Computed properties of Hf6CO2 (P-31m)

This crystal was derived from Ti6CO2 (P-31m; itself a constructed crystal) by replacing Ti by Hf.

r2SCAN: meta-GGA DFT (our DFT code), gave the structure
HSE06: hybrid DFT (our DFT code), relaxed for itself
PBEsol: plane-wave DFT (our DFT code), relaxed for itself
PET-MAD-S 1.6: machine-learned potential, relaxed for itself

Computing times, on virtual CPUs of a shared AMD EPYC server
Method | k-points | One run
r2SCAN (our DFT code) | 7×7×7 | 54 s on 1 CPU
r2SCAN (VASP) | 7×7×7 | not given
PBEsol (our DFT code) | 7×7×7 | 38 s on 1 CPU
mBEEF (VASP) | 7×7×7 | not given
r2SCAN+rVV10 (our DFT code) | 7×7×7 | 37 s on 1 CPU
HSE06 (our DFT code) | 7×7×7 | 45 s on 12 CPUs
HISS (our DFT code) | 7×7×7 | 59 s on 8 CPUs
PET-MAD-S 1.6 | n/a | under 1 s on 1 CPU
One run is the wall time to compute the 9-atom cell from scratch, at fixed geometry with those k-points, plus any analysis of its bands, orbitals and charges, which differs between methods.

The formation energy's elemental references include diamond-cubic C. HSE06 tends to make a metal's bands too wide and its moments too large, so a GGA is often nearer to measurement. The density of states is a broadened average over interpolated bands, and can be 20% or more from the value at the Fermi level itself.

Property | r2SCAN | HSE06 | PBEsol | PET-MAD-S 1.6
Formation energy (eV/atom) | −1.473 | −1.385 | −1.417 | n/a
Volume per atom (Å³) | 15.56 | 15.62 | 15.25 | 15.46
Bulk modulus (GPa) | 180 | 179 | 182 | 155
Density of states at E_F (states/eV per atom) | 0.67 | 0.54 | 0.79 | n/a
Shear modulus (GPa) | 85 | 77 | 84 | 79
Debye temperature from elasticity (K) | 337 | 323 | 334 | 324
Highest phonon at Γ (cm⁻¹) | n/a | 597 | 597 | 588

It has no band gap in r2SCAN, and the states at the Fermi level are mainly Hf d. It has none in HSE06 or HISS either.

At 0 K, PBEsol finds no imaginary vibration at the zone centre.

The crystal is trigonal (P-31m). Its primitive cell in POSCAR format:
Hf6CO2
1.0
5.6079 0 0
-2.804 4.8566 0
0 0 5.1418
C O Hf
1 2 6
Direct
0 0 0
0.3333 0.6667 0.5
0.6667 0.3333 0.5
0.3288 0 0.2471
0.6712 0 0.7529
0 0.3288 0.2471
0 0.6712 0.7529
0.6712 0.6712 0.2471
0.3288 0.3288 0.7529